Relaxed structures from a DFT study of these cases:
- an O vacancy with added H near the interface of amorphous HfO2 on amorphous In2O3
- an O vacancy near the interface of amorphous HfO2 on amorphous In2O3

They can include metastable forms and reference structures, such as a clean host or a free molecule. Learned potentials proposed many of the starting structures, and made any amorphous part.

A periodic cell (HHf40In52O157, charge +3), relaxed in r2SCAN:
250
Lattice="11 0 0 0 11 0 0 0 26.2338" pbc="T T T"
O 10.915 9.532 0.03
Hf 5.414 5.537 0.183
Hf 7.734 8.261 0.233
O 5.867 9.547 0.236
O 9.524 7.23 0.294
O 10.939 4.619 0.448
In 9.823 0.266 0.596
O 1.108 0.859 0.564
O 3.812 6.582 0.617
O 7.728 0.941 0.719
In 1.728 5.772 0.737
O 2.712 3.743 0.984
O 2.844 9.698 1.168
In 5.748 0.411 1.375
In 0.77 2.918 1.361
In 4.426 8.387 1.508
O 3.795 1.329 1.584
O 8.709 9.477 1.672
O 9.931 2.009 1.86
O 6.578 7.525 1.856
In 10.68 8.432 1.948
In 7.956 2.888 1.961
O 5.548 4.761 2.006
O 1.431 7.341 2.225
In 2.174 0.186 2.477
O 6.114 2.122 2.615
In 4.218 3.153 2.638
O 1.003 4.825 2.89
O 8.175 4.703 3.136
O 0.257 10.222 3.135
O 5.669 10.198 3.205
O 1.371 1.982 3.276
In 7.504 9.088 3.328
In 6.367 6.065 3.435
O 4.305 7.496 3.491
In 10.122 5.421 3.552
O 9.776 7.51 3.697
In 2.392 6.485 3.845
In 10.32 1.425 3.887
O 8.287 1.932 4.014
O 3.489 4.55 4.142
In 6.386 0.938 4.492
O 2.773 10.518 4.498
O 4.346 2.023 4.588
In 1.575 3.618 4.619
O 10.414 3.486 4.746
O 7.003 7.628 4.712
O 7.954 10.363 4.929
In 4.341 9.045 4.952
In 0.894 9.588 5.078
In 8.174 3.697 5.205
O 6.313 5.066 5.348
O 2.33 8.034 5.415
O 1.28 5.587 5.587
O 10.816 0.457 5.67
O 9.171 5.525 5.664
In 8.878 7.554 5.717
In 4.751 3.73 5.762
In 3.273 0.888 6.068
O 6.706 2.465 6.1
O 5.228 10.77 6.131
O 1.893 2.561 6.414
O 10.399 8.837 6.471
In 9.111 10.599 6.587
In 10.721 4.803 6.878
O 4.707 8.058 6.866
In 5.987 6.373 7.021
In 2.548 6.639 7.061
O 4.149 5.211 7.226
O 4.262 2.397 7.439
O 9.867 2.879 7.384
O 7.538 7.85 7.437
In 0.456 1.452 7.514
O 1.984 10.854 7.516
In 6.03 1.371 7.709
In 5.96 9.408 7.915
O 7.572 10.925 7.984
O 1.439 4.851 8.174
O 10.137 6.377 8.221
O 7.545 4.777 8.319
O 10.255 10.905 8.433
In 2.896 3.505 8.503
In 0.322 9.015 8.584
O 1.727 7.516 8.734
O 4.699 10.981 8.847
In 8.68 3.077 9.034
In 8.32 6.782 9.13
O 5.966 6.596 9.329
O 1.483 2.066 9.412
In 2.64 0.198 9.525
O 6.634 2.297 9.522
In 6.003 4.437 9.673
In 0.557 5.876 9.736
O 9.55 8.599 9.758
In 8.703 10.595 9.925
O 4.078 4.111 10.144
O 6.615 9.605 10.074
O 9.987 4.343 10.152
O 1.415 9.769 10.388
O 9.268 1.666 10.605
In 5.62 0.527 10.675
H 8.498 4.482 10.937
In 5.89 7.824 11.011
In 0.2 2.815 11.071
O 3.654 0.777 11.275
O 7.59 4.247 11.332
O 7.888 6.937 11.295
O 1.504 4.574 11.39
O 0.503 7.018 11.504
O 3.906 7.139 11.716
In 2.047 8.447 11.834
In 3.47 5.068 11.919
In 9.647 8.132 11.853
O 8.873 10.128 12.043
O 6.705 0.92 12.33
In 8.168 2.402 12.36
O 0.933 1.644 12.727
O 5.808 8.779 12.822
In 3.073 1.901 12.892
O 10.008 3.726 12.862
O 4.424 3.459 12.979
In 0.235 5.445 13.03
In 7.916 5.512 13.096
O 0.156 8.957 13.296
O 9.515 6.747 13.476
O 3.09 8.961 13.533
In 7.154 10.174 13.458
In 10.302 10.819 13.501
O 9.217 1.54 13.988
O 3.744 5.744 13.999
O 7.23 3.557 14.089
O 6.236 6.06 14.145
O 1.43 4.035 14.203
Hf 4.572 7.678 14.159
O 3.714 0.886 14.557
Hf 0.09 2.626 14.589
O 8.796 9.421 14.718
Hf 5.22 4.184 14.751
In 2.275 10.35 14.834
O 0.677 6.424 14.881
O 0.528 0.533 15.111
O 6.918 0.391 15.186
Hf 10.424 8.013 15.218
O 5.976 8.379 15.376
Hf 7.937 2.248 15.637
Hf 2.349 5.506 15.559
O 9.635 3.648 15.651
O 1.148 8.881 15.781
O 3.508 3.79 15.869
O 3.362 7.239 16.037
O 8.966 6.515 16.104
O 5.884 2.643 16.176
Hf 4.885 0.613 16.282
Hf 6.973 6.96 16.353
O 3.692 9.941 16.415
O 0.907 2.494 16.549
O 5.701 5.349 16.521
O 9.204 0.885 16.599
Hf 8.134 10.152 16.61
O 9.891 9.074 16.989
Hf 9.3 4.814 17.277
Hf 2.42 8.559 17.334
O 1.833 5.1 17.433
Hf 0.139 0.855 17.455
O 7.996 3.271 17.485
O 6.314 10.894 17.532
O 7.326 8.465 17.563
O 3.642 1.272 17.681
Hf 2.56 3.127 17.681
Hf 6.215 4.084 17.976
O 1.334 10.328 18.049
O 0.785 7.464 18.118
O 7.554 5.713 18.205
O 4.377 3.588 18.512
O 10.589 4.531 18.722
O 8.54 10.277 18.816
O 1.467 1.704 18.934
O 10.053 1.606 19.028
Hf 10.246 8.666 18.997
Hf 6.545 9.705 19.143
O 3.188 9.017 19.224
Hf 2.905 0.142 19.399
Hf 1.251 5.859 19.369
O 5.808 7.896 19.51
O 2.107 3.901 19.649
O 3.199 6.248 19.648
O 9.034 7.335 19.812
O 4.943 10.758 19.896
Hf 0.2 2.998 20.127
O 6.136 4.526 20.061
Hf 7.137 6.462 20.238
Hf 8.932 0.608 20.427
O 10.539 10.045 20.413
Hf 4.085 3.731 20.505
O 7.2 1.83 20.574
O 0.473 7.573 20.618
Hf 4.027 7.673 20.611
O 3.665 1.749 20.753
O 7.187 10.276 21.042
O 0.283 5.002 21.151
O 1.997 10.755 21.219
O 9.565 2.537 21.321
O 8.448 5.194 21.266
Hf 5.613 0.827 21.515
O 5.495 6.651 21.62
Hf 7.469 3.525 21.802
Hf 9.882 6.615 21.854
Hf 0.885 9.173 21.858
O 1.077 2.526 21.967
O 3.197 4.756 21.971
O 7.831 7.63 21.982
O 5.374 2.909 22.116
O 2.768 8.043 22.138
O 9.256 0.199 22.387
O 10.019 8.589 22.693
O 4.267 10.964 22.72
Hf 2.482 1.113 22.808
Hf 8.037 9.607 22.895
Hf 1.307 4.502 23.008
O 6.51 4.785 23.233
O 0.556 6.483 23.244
Hf 10.233 1.821 23.261
O 6.778 0.338 23.505
O 8.213 2.791 23.478
Hf 6.614 6.79 23.455
Hf 4.457 4.416 23.574
O 0.796 0.57 23.702
O 6.19 8.827 23.659
O 2.996 2.85 23.804
O 9.076 6.345 23.902
O 1.188 9.025 23.914
O 10.754 3.695 23.999
Hf 2.666 7.32 24.117
O 4.675 6.396 24.179
O 2.52 5.259 24.455
Hf 5.049 10.33 24.523
Hf 10.474 7.914 24.735
O 3.123 0.448 24.846
O 8.605 9.101 24.826
O 9.378 1.168 25.007
O 3.568 8.932 24.961
Hf 7.434 1.801 25.068
In 9.398 4.778 25.302
O 4.956 3.865 25.476
O 5.482 1.16 25.558
O 6.891 6.624 25.565
Hf 1.839 10.099 25.628
O 1.275 7.348 25.661
In 3.526 2.257 25.86
O 7.858 3.615 26.146

A periodic cell (HHf40In52O157, charge +3), relaxed in r2SCAN:
250
Lattice="11 0 0 0 11 0 0 0 26.2338" pbc="T T T"
O 10.916 9.529 0.026
Hf 5.443 5.529 0.213
Hf 7.735 8.255 0.227
O 5.877 9.539 0.229
O 9.53 7.223 0.288
O 10.963 4.617 0.421
In 9.833 0.268 0.596
O 1.109 0.852 0.571
O 3.835 6.572 0.624
O 7.735 0.942 0.719
In 1.747 5.769 0.703
O 2.719 3.736 0.989
O 2.85 9.681 1.174
In 5.756 0.403 1.367
In 0.772 2.925 1.367
In 4.443 8.381 1.517
O 3.798 1.315 1.578
O 8.711 9.468 1.665
O 9.933 2.018 1.858
O 6.581 7.497 1.852
In 10.678 8.413 1.938
In 7.955 2.894 1.971
O 5.565 4.749 2.034
O 1.428 7.316 2.216
In 2.174 0.176 2.475
O 6.113 2.112 2.613
In 4.216 3.137 2.628
O 0.981 4.801 2.886
O 0.245 10.217 3.122
O 8.178 4.7 3.162
O 5.673 10.178 3.184
O 1.372 1.97 3.284
In 7.521 9.079 3.325
In 6.367 6.061 3.474
O 4.309 7.468 3.498
In 10.121 5.429 3.581
O 9.782 7.521 3.716
In 2.387 6.464 3.835
In 10.317 1.421 3.881
O 8.287 1.927 4.011
O 3.492 4.523 4.135
In 6.379 0.915 4.475
O 2.755 10.489 4.494
O 4.334 1.978 4.577
In 1.57 3.613 4.612
O 7.007 7.646 4.719
O 10.415 3.469 4.778
O 7.936 10.37 4.926
In 4.334 9.002 4.964
In 0.86 9.564 5.057
In 8.192 3.676 5.231
O 6.318 5.066 5.397
O 2.315 8.027 5.402
O 1.281 5.58 5.569
O 10.805 0.457 5.668
In 4.778 3.688 5.728
O 9.171 5.521 5.674
In 8.849 7.539 5.757
In 3.253 0.843 6.061
O 6.693 2.441 6.077
O 5.204 10.698 6.138
O 1.872 2.558 6.422
O 10.37 8.843 6.471
In 9.097 10.6 6.582
In 10.722 4.8 6.89
O 4.675 7.967 6.887
In 2.567 6.66 7.055
O 4.101 5.112 7.224
In 5.954 6.267 7.168
O 4.258 2.311 7.402
O 9.793 2.918 7.432
In 0.391 1.477 7.512
O 7.478 7.79 7.511
O 1.944 10.852 7.533
In 6.058 1.359 7.708
In 5.923 9.377 7.904
O 7.553 10.883 7.979
O 1.476 4.925 8.14
O 10.183 6.407 8.189
In 2.844 3.483 8.307
O 7.516 4.862 8.387
O 10.237 10.921 8.43
In 0.385 9.092 8.584
O 1.76 7.568 8.732
O 4.688 10.952 8.872
In 8.411 6.782 9.141
In 8.701 3.224 9.185
O 1.469 2.099 9.357
O 5.654 6.46 9.414
In 2.659 0.28 9.519
O 6.622 2.293 9.507
In 0.62 5.921 9.725
In 6.046 4.418 9.846
O 9.608 8.628 9.759
In 8.706 10.609 9.922
O 10.197 4.352 10.088
O 6.6 9.579 10.06
O 4.029 3.851 10.167
O 1.493 9.839 10.423
O 9.268 1.681 10.62
H 4.009 2.93 10.562
In 5.649 0.537 10.661
In 5.847 7.814 10.979
O 3.722 1.281 11.102
In 0.236 2.818 11.071
O 7.859 6.963 11.205
O 7.378 4.153 11.412
O 1.56 4.6 11.411
O 0.506 7.034 11.5
O 3.867 7.151 11.75
In 9.639 8.135 11.846
In 2.014 8.47 11.876
In 3.457 5.12 12.003
O 8.861 10.121 12.036
O 6.693 0.894 12.339
In 8.134 2.434 12.353
O 0.952 1.631 12.716
O 5.807 8.764 12.8
O 10.037 3.708 12.852
In 7.883 5.491 12.932
In 3.05 1.981 12.964
O 4.444 3.514 12.972
In 0.215 5.439 13.007
O 0.158 8.966 13.284
O 9.477 6.729 13.431
O 3.114 9.009 13.534
In 7.146 10.157 13.461
In 10.283 10.823 13.498
O 9.209 1.549 13.976
O 3.789 5.768 14.043
O 7.226 3.541 14.152
O 1.463 4.016 14.185
O 6.297 6.077 14.157
Hf 4.584 7.706 14.173
O 3.732 0.887 14.543
Hf 0.084 2.63 14.579
O 8.805 9.412 14.709
Hf 5.27 4.207 14.767
O 0.692 6.422 14.836
In 2.271 10.368 14.848
O 0.522 0.539 15.098
O 6.923 0.385 15.188
Hf 10.427 8.005 15.21
O 6.002 8.403 15.365
Hf 7.938 2.245 15.643
Hf 2.358 5.506 15.56
O 9.654 3.642 15.66
O 1.151 8.875 15.771
O 3.524 3.796 15.868
O 3.362 7.246 16.05
O 9.01 6.519 16.111
O 5.886 2.639 16.21
Hf 4.9 0.619 16.285
Hf 7.006 6.953 16.315
O 3.697 9.948 16.408
O 0.926 2.49 16.54
O 5.719 5.36 16.523
O 9.217 0.873 16.597
Hf 8.141 10.144 16.606
O 9.899 9.067 16.981
Hf 9.315 4.811 17.279
Hf 2.421 8.565 17.335
O 1.83 5.101 17.427
Hf 0.145 0.865 17.453
O 8.01 3.269 17.492
O 7.333 8.456 17.548
O 6.321 10.893 17.533
O 3.651 1.275 17.683
Hf 2.572 3.131 17.679
Hf 6.228 4.084 17.979
O 1.343 10.337 18.037
O 0.793 7.466 18.117
O 7.569 5.713 18.194
O 4.384 3.602 18.514
O 10.599 4.531 18.728
O 8.547 10.27 18.811
O 1.475 1.709 18.935
O 10.059 1.609 19.028
Hf 10.249 8.665 18.991
Hf 6.553 9.701 19.138
O 3.191 9.021 19.221
Hf 2.913 0.148 19.398
Hf 1.256 5.862 19.372
O 5.815 7.894 19.504
O 2.115 3.905 19.65
O 3.205 6.248 19.648
O 9.042 7.333 19.809
O 4.95 10.755 19.895
Hf 0.208 2.999 20.129
O 6.15 4.525 20.061
Hf 7.147 6.462 20.229
Hf 8.938 0.608 20.424
O 10.547 10.045 20.405
Hf 4.091 3.738 20.508
O 7.207 1.832 20.574
O 0.478 7.572 20.614
Hf 4.036 7.676 20.604
O 3.677 1.754 20.746
O 7.194 10.277 21.037
O 0.291 5.004 21.155
O 2.002 10.761 21.218
O 9.572 2.537 21.32
O 8.454 5.196 21.267
Hf 5.618 0.829 21.51
O 5.503 6.648 21.608
Hf 7.473 3.527 21.803
Hf 0.891 9.176 21.85
Hf 9.888 6.615 21.854
O 1.087 2.53 21.968
O 3.203 4.759 21.981
O 7.836 7.631 21.977
O 5.38 2.911 22.116
O 2.775 8.05 22.128
O 9.263 0.199 22.383
O 10.025 8.59 22.688
O 4.272 10.97 22.719
Hf 2.484 1.114 22.812
Hf 8.042 9.607 22.891
Hf 1.312 4.503 23.012
O 6.513 4.786 23.237
O 0.569 6.488 23.244
Hf 10.236 1.823 23.26
Hf 6.61 6.792 23.445
O 6.786 0.338 23.505
O 8.216 2.793 23.481
Hf 4.463 4.418 23.584
O 6.192 8.829 23.648
O 0.798 0.578 23.703
O 3.003 2.85 23.81
O 9.09 6.346 23.897
O 1.194 9.034 23.904
O 10.753 3.698 23.991
Hf 2.673 7.323 24.102
O 4.669 6.404 24.154
O 2.518 5.261 24.472
Hf 5.054 10.33 24.518
Hf 10.481 7.917 24.728
O 3.124 0.44 24.849
O 8.607 9.094 24.821
O 9.382 1.169 25.006
O 3.576 8.93 24.954
Hf 7.44 1.801 25.069
In 9.402 4.781 25.3
O 4.96 3.872 25.49
O 5.486 1.16 25.556
O 6.893 6.623 25.554
Hf 1.846 10.084 25.633
O 1.292 7.37 25.658
In 3.529 2.252 25.859
O 7.859 3.623 26.152

A periodic cell (HHf40In52O157, charge +3), relaxed in r2SCAN:
250
Lattice="11 0 0 0 11 0 0 0 26.2338" pbc="T T T"
O 10.919 9.528 0.026
Hf 5.417 5.537 0.193
Hf 7.739 8.252 0.238
O 5.872 9.546 0.231
O 9.531 7.229 0.298
O 10.952 4.612 0.425
In 9.83 0.264 0.604
O 1.109 0.86 0.561
O 3.814 6.585 0.611
O 7.732 0.937 0.722
In 1.73 5.77 0.744
O 2.717 3.744 0.984
O 2.846 9.702 1.163
In 5.749 0.412 1.371
In 0.771 2.921 1.36
In 4.426 8.389 1.509
O 3.796 1.33 1.58
O 8.713 9.475 1.671
O 9.931 2.015 1.858
O 6.574 7.521 1.85
In 7.957 2.897 1.968
O 5.551 4.766 2.016
In 10.685 8.431 1.95
O 1.442 7.346 2.219
In 2.173 0.191 2.475
O 6.111 2.126 2.609
In 4.214 3.156 2.638
O 0.992 4.825 2.879
O 8.178 4.715 3.143
O 0.254 10.231 3.128
O 5.662 10.203 3.198
O 1.37 1.99 3.274
In 7.506 9.106 3.329
In 6.371 6.075 3.448
O 4.305 7.505 3.493
In 10.125 5.431 3.575
O 9.802 7.523 3.713
In 2.39 6.494 3.845
In 10.316 1.441 3.888
O 8.285 1.951 4.012
O 3.484 4.563 4.137
In 6.375 0.951 4.487
O 2.762 10.531 4.502
O 4.331 2.035 4.585
In 1.574 3.627 4.616
O 7.023 7.645 4.704
O 10.415 3.49 4.764
O 7.945 10.393 4.921
In 4.331 9.057 4.95
In 0.881 9.601 5.074
In 8.174 3.708 5.217
O 6.308 5.091 5.367
O 2.32 8.048 5.408
O 1.264 5.6 5.572
O 10.811 0.479 5.671
O 9.17 5.533 5.67
In 8.881 7.561 5.733
In 4.747 3.744 5.757
In 3.259 0.899 6.077
O 6.687 2.485 6.078
O 5.214 10.782 6.13
O 1.881 2.575 6.415
O 10.391 8.865 6.472
In 9.104 10.622 6.581
In 10.72 4.803 6.888
O 4.7 8.067 6.859
In 5.971 6.373 7.068
In 2.54 6.657 7.052
O 4.131 5.215 7.225
O 4.254 2.399 7.433
O 9.822 2.917 7.434
O 7.525 7.87 7.444
In 0.429 1.496 7.519
O 1.957 10.867 7.532
In 6.047 1.409 7.707
In 5.946 9.433 7.897
O 7.558 10.931 7.968
O 1.471 4.893 8.154
O 10.141 6.403 8.199
O 7.527 4.851 8.356
O 10.246 10.942 8.431
In 2.918 3.537 8.502
In 0.35 9.079 8.578
O 1.734 7.559 8.726
O 4.688 0.002 8.853
In 8.685 3.219 9.145
In 8.336 6.814 9.122
O 5.893 6.646 9.332
O 1.498 2.093 9.4
In 2.649 0.242 9.531
O 6.633 2.319 9.509
In 0.576 5.916 9.711
In 6.026 4.496 9.774
O 9.573 8.639 9.754
In 8.7 10.637 9.909
O 10.142 4.359 10.12
O 6.616 9.672 10.088
O 4.079 4.111 10.177
O 1.435 9.812 10.41
O 9.256 1.702 10.618
In 5.629 0.59 10.654
In 0.21 2.811 11.047
In 5.873 7.893 10.988
O 7.87 6.997 11.24
O 3.658 0.915 11.275
O 1.538 4.569 11.425
O 7.184 4.179 11.511
O 0.516 7.027 11.495
O 3.911 7.187 11.738
In 9.65 8.15 11.837
In 3.468 5.137 11.881
In 2.028 8.475 11.858
O 8.862 10.154 12.031
In 8.163 2.49 12.349
O 6.65 1.004 12.355
H 5.231 2.947 12.461
O 0.845 1.568 12.698
In 2.933 1.87 12.945
O 10.015 3.702 12.862
In 7.856 5.553 12.922
O 5.851 8.763 12.852
O 4.508 3.362 12.964
In 0.209 5.421 12.986
O 0.154 8.966 13.282
O 9.486 6.732 13.432
In 7.161 10.227 13.429
O 3.109 8.969 13.544
In 10.316 10.847 13.45
O 9.187 1.538 13.984
O 3.82 5.655 13.962
O 1.486 3.927 14.148
O 7.186 3.519 14.192
O 6.318 6.078 14.238
Hf 4.59 7.666 14.161
O 3.683 0.891 14.572
Hf 0.06 2.607 14.599
O 8.784 9.392 14.706
O 0.682 6.37 14.821
Hf 5.308 4.224 14.877
In 2.263 10.323 14.861
O 0.521 0.516 15.103
O 6.907 0.379 15.192
Hf 10.411 7.988 15.194
O 5.931 8.362 15.425
Hf 2.353 5.455 15.52
Hf 7.932 2.226 15.66
O 9.647 3.635 15.662
O 1.153 8.82 15.767
O 3.538 3.762 15.858
O 3.352 7.188 15.989
O 9.006 6.511 16.116
Hf 4.889 0.59 16.289
O 5.893 2.619 16.263
Hf 6.995 6.94 16.335
O 3.689 9.915 16.42
O 0.918 2.471 16.548
O 9.219 0.858 16.598
O 5.719 5.328 16.581
Hf 8.146 10.126 16.596
O 9.907 9.061 16.971
Hf 9.319 4.805 17.284
Hf 2.424 8.517 17.326
O 1.841 5.076 17.397
Hf 0.146 0.834 17.456
O 8.031 3.25 17.512
O 6.316 10.867 17.531
O 7.355 8.445 17.552
O 3.651 1.25 17.689
Hf 2.573 3.104 17.683
Hf 6.256 4.044 18.036
O 1.344 10.299 18.028
O 0.788 7.438 18.112
O 7.578 5.692 18.213
O 4.389 3.579 18.517
O 10.61 4.514 18.722
O 8.554 10.258 18.81
O 1.479 1.68 18.934
O 10.064 1.588 19.028
Hf 10.25 8.651 18.986
Hf 6.56 9.681 19.136
O 3.189 8.993 19.213
Hf 2.914 0.113 19.398
Hf 1.258 5.842 19.366
O 5.817 7.873 19.494
O 2.118 3.884 19.637
O 3.204 6.24 19.629
O 9.039 7.327 19.813
O 4.951 10.724 19.901
Hf 0.211 2.977 20.128
O 6.151 4.504 20.086
Hf 7.15 6.455 20.246
Hf 8.942 0.591 20.424
O 10.552 10.026 20.402
Hf 4.091 3.701 20.511
O 7.207 1.818 20.564
O 0.48 7.551 20.61
Hf 4.036 7.657 20.604
O 3.676 1.724 20.749
O 7.202 10.26 21.036
O 0.298 4.984 21.147
O 2.004 10.736 21.219
O 9.574 2.519 21.32
O 8.463 5.177 21.265
Hf 5.626 0.803 21.516
O 5.504 6.646 21.615
Hf 7.479 3.509 21.806
Hf 9.893 6.598 21.856
Hf 0.894 9.151 21.851
O 1.091 2.508 21.962
O 3.21 4.743 21.963
O 7.839 7.614 21.982
O 5.384 2.885 22.121
O 2.775 8.026 22.131
O 9.27 0.182 22.383
O 10.028 8.574 22.688
O 4.273 10.949 22.718
Hf 2.492 1.099 22.809
Hf 8.046 9.594 22.895
Hf 1.318 4.488 23.005
O 6.516 4.777 23.226
O 0.564 6.469 23.238
Hf 10.241 1.804 23.263
O 6.786 0.327 23.496
O 8.225 2.782 23.483
Hf 6.62 6.781 23.459
Hf 4.465 4.409 23.575
O 0.808 0.562 23.713
O 6.196 8.818 23.653
O 3.002 2.842 23.799
O 9.085 6.333 23.902
O 1.194 9.015 23.909
O 10.763 3.68 23.989
Hf 2.673 7.313 24.117
O 4.682 6.391 24.172
O 2.533 5.25 24.445
Hf 5.057 10.321 24.525
Hf 10.48 7.905 24.736
O 3.134 0.444 24.845
O 8.608 9.086 24.822
O 9.383 1.151 25.005
O 3.572 8.928 24.957
Hf 7.442 1.792 25.072
In 9.405 4.761 25.292
O 4.961 3.866 25.48
O 5.489 1.157 25.552
O 6.896 6.616 25.565
Hf 1.841 10.1 25.622
O 1.279 7.335 25.656
In 3.53 2.256 25.859
O 7.866 3.606 26.145

A periodic cell (HHf40In52O157, charge +3), relaxed in r2SCAN:
250
Lattice="11 0 0 0 11 0 0 0 26.2338" pbc="T T T"
O 10.923 9.527 0.037
Hf 5.429 5.546 0.208
Hf 7.744 8.256 0.244
O 5.882 9.547 0.232
O 9.535 7.222 0.294
O 10.97 4.614 0.431
In 9.839 0.27 0.609
O 1.111 0.855 0.58
O 3.821 6.593 0.61
O 7.741 0.94 0.726
In 1.739 5.775 0.748
O 2.725 3.748 0.992
O 2.849 9.694 1.177
In 5.757 0.415 1.374
In 0.781 2.928 1.387
In 4.438 8.392 1.525
O 3.798 1.326 1.582
O 8.719 9.472 1.675
O 6.575 7.505 1.847
O 9.942 2.016 1.865
In 7.967 2.895 1.98
O 5.55 4.764 2.026
In 10.687 8.43 1.967
O 1.432 7.328 2.237
In 2.181 0.185 2.491
O 6.114 2.128 2.608
In 4.212 3.15 2.644
O 0.988 4.804 2.897
O 8.187 4.707 3.159
O 0.261 10.221 3.151
O 5.677 10.19 3.182
O 1.378 1.981 3.297
In 7.518 9.092 3.332
In 6.382 6.062 3.456
O 4.302 7.493 3.498
In 10.133 5.425 3.604
O 9.767 7.512 3.708
In 10.321 1.421 3.894
In 2.389 6.479 3.861
O 8.29 1.931 4.004
O 3.476 4.547 4.146
In 6.383 0.933 4.476
O 2.777 10.513 4.505
O 4.335 2.014 4.576
In 1.563 3.619 4.649
O 7.003 7.643 4.709
O 10.406 3.467 4.78
O 7.957 10.375 4.923
In 4.339 9.03 4.965
In 0.899 9.604 5.108
In 8.191 3.688 5.23
O 6.323 5.071 5.369
O 2.322 8.033 5.422
O 1.242 5.593 5.584
O 10.813 0.47 5.685
In 4.763 3.724 5.742
O 9.178 5.525 5.696
In 8.86 7.549 5.735
In 3.274 0.884 6.078
O 6.703 2.458 6.064
O 5.232 10.751 6.113
O 1.884 2.563 6.446
O 10.386 8.836 6.473
In 9.109 10.603 6.586
In 10.706 4.804 6.944
O 4.695 8.034 6.873
In 5.966 6.331 7.085
In 2.544 6.642 7.065
O 4.121 5.189 7.198
O 4.282 2.381 7.406
In 0.429 1.47 7.546
O 9.829 2.904 7.48
O 7.514 7.837 7.452
O 1.97 10.845 7.501
In 6.064 1.375 7.684
In 5.944 9.401 7.901
O 7.565 10.89 7.983
O 1.481 4.891 8.159
O 7.517 4.829 8.339
O 10.155 6.427 8.259
O 10.257 10.89 8.43
In 2.912 3.501 8.452
In 0.282 8.98 8.588
O 1.76 7.55 8.756
O 4.694 10.99 8.817
In 8.308 6.791 9.141
In 8.687 3.231 9.213
O 5.864 6.577 9.333
O 1.555 2.037 9.421
In 2.648 0.142 9.509
O 6.632 2.261 9.497
In 6.01 4.42 9.765
In 0.623 5.892 9.753
O 9.524 8.615 9.781
In 8.705 10.622 9.91
O 4.054 4.08 10.128
O 10.214 4.33 10.093
O 6.575 9.604 10.085
O 1.354 9.787 10.423
In 5.655 0.568 10.626
O 9.305 1.65 10.617
In 5.793 7.838 10.974
In 0.266 2.808 11.052
O 3.691 0.55 11.326
O 7.464 4.148 11.275
O 7.778 7.059 11.261
O 1.534 4.59 11.456
O 0.476 7.024 11.524
O 3.885 7.181 11.764
In 3.506 5.052 11.899
In 9.618 8.113 11.867
In 1.996 8.454 11.856
O 8.912 10.133 12.045
O 6.721 0.937 12.313
In 8.175 2.463 12.328
O 0.948 1.549 12.683
H 4.824 9.623 12.732
O 10.067 3.608 12.842
In 7.774 5.508 12.832
O 5.637 9.081 12.793
In 3.092 1.777 12.856
O 4.355 3.37 12.945
In 0.166 5.402 13.018
O 0.118 8.965 13.318
In 10.49 10.933 13.261
O 9.404 6.659 13.421
O 5.881 5.903 13.542
O 3.116 8.988 13.524
In 7.291 10.284 13.474
O 9.182 1.473 13.965
O 3.538 5.666 13.971
O 7.212 3.573 14.111
Hf 4.459 7.506 14.173
O 1.345 3.997 14.262
O 3.75 0.856 14.573
Hf 0.043 2.58 14.613
Hf 5.172 4.151 14.652
O 0.635 6.451 14.82
O 8.697 9.314 14.797
In 2.312 10.341 14.899
O 0.543 0.501 15.071
O 6.917 0.394 15.223
O 6.055 8.07 15.165
Hf 10.434 8.065 15.22
Hf 7.912 2.281 15.614
Hf 2.243 5.453 15.555
O 9.628 3.643 15.659
O 1.193 8.852 15.798
O 3.498 3.802 15.883
O 3.352 7.182 16
O 5.862 2.649 16.168
O 9.098 6.546 16.184
Hf 4.912 0.624 16.314
O 5.852 5.37 16.303
Hf 7.127 7.007 16.41
O 3.784 9.889 16.428
O 9.238 0.947 16.592
O 0.9 2.452 16.572
Hf 8.185 10.227 16.642
O 9.95 9.166 17.012
Hf 9.32 4.79 17.295
O 1.766 5.072 17.445
Hf 2.459 8.537 17.359
Hf 0.148 0.828 17.482
O 7.965 3.286 17.483
O 7.275 8.555 17.53
O 6.355 10.971 17.579
O 3.649 1.27 17.695
Hf 2.557 3.115 17.689
Hf 6.185 4.134 17.878
O 1.417 10.326 18.023
O 0.816 7.471 18.137
O 7.541 5.742 18.178
O 4.373 3.635 18.484
O 10.575 4.513 18.759
O 8.556 10.28 18.839
O 10.067 1.596 19.045
O 1.476 1.686 18.958
Hf 10.267 8.662 19.014
O 3.215 9.016 19.242
Hf 6.55 9.735 19.168
Hf 2.923 0.141 19.422
Hf 1.257 5.848 19.384
O 5.83 7.909 19.512
O 3.207 6.26 19.622
O 2.121 3.895 19.652
O 9.022 7.346 19.786
O 4.955 10.765 19.92
O 6.152 4.528 20.016
Hf 0.217 2.986 20.146
Hf 7.141 6.455 20.245
Hf 8.945 0.612 20.448
O 10.577 10.043 20.41
Hf 4.117 3.738 20.496
O 7.223 1.824 20.595
O 0.47 7.562 20.626
Hf 4.044 7.664 20.618
O 3.69 1.761 20.751
O 7.203 10.279 21.058
O 0.303 4.996 21.162
O 2.015 10.753 21.24
O 9.581 2.536 21.335
O 8.467 5.194 21.256
Hf 5.629 0.839 21.539
O 5.51 6.639 21.613
Hf 7.491 3.525 21.807
Hf 9.892 6.611 21.872
Hf 0.903 9.164 21.868
O 1.094 2.52 21.981
O 3.22 4.754 21.96
O 7.846 7.625 21.985
O 5.398 2.921 22.113
O 2.778 8.034 22.137
O 9.284 0.192 22.398
O 10.033 8.588 22.698
O 4.278 10.974 22.733
Hf 2.493 1.115 22.83
Hf 8.05 9.607 22.907
Hf 1.325 4.501 23.014
O 6.529 4.793 23.229
O 0.566 6.482 23.25
Hf 10.247 1.823 23.28
O 6.793 0.342 23.511
O 8.226 2.793 23.485
Hf 6.63 6.793 23.465
Hf 4.474 4.428 23.576
O 6.197 8.832 23.65
O 0.812 0.58 23.734
O 3.018 2.857 23.807
O 9.089 6.342 23.904
O 1.201 9.03 23.92
O 10.765 3.701 23.997
Hf 2.682 7.325 24.129
O 4.688 6.409 24.165
O 2.543 5.263 24.449
Hf 5.064 10.332 24.535
Hf 10.487 7.915 24.746
O 8.611 9.092 24.83
O 3.138 0.454 24.861
O 9.39 1.169 25.017
O 3.58 8.941 24.964
Hf 7.449 1.809 25.084
In 9.414 4.785 25.315
O 4.971 3.882 25.481
O 5.496 1.17 25.56
O 6.903 6.622 25.564
Hf 1.847 10.108 25.642
O 1.288 7.346 25.665
In 3.543 2.269 25.867
O 7.875 3.62 26.157
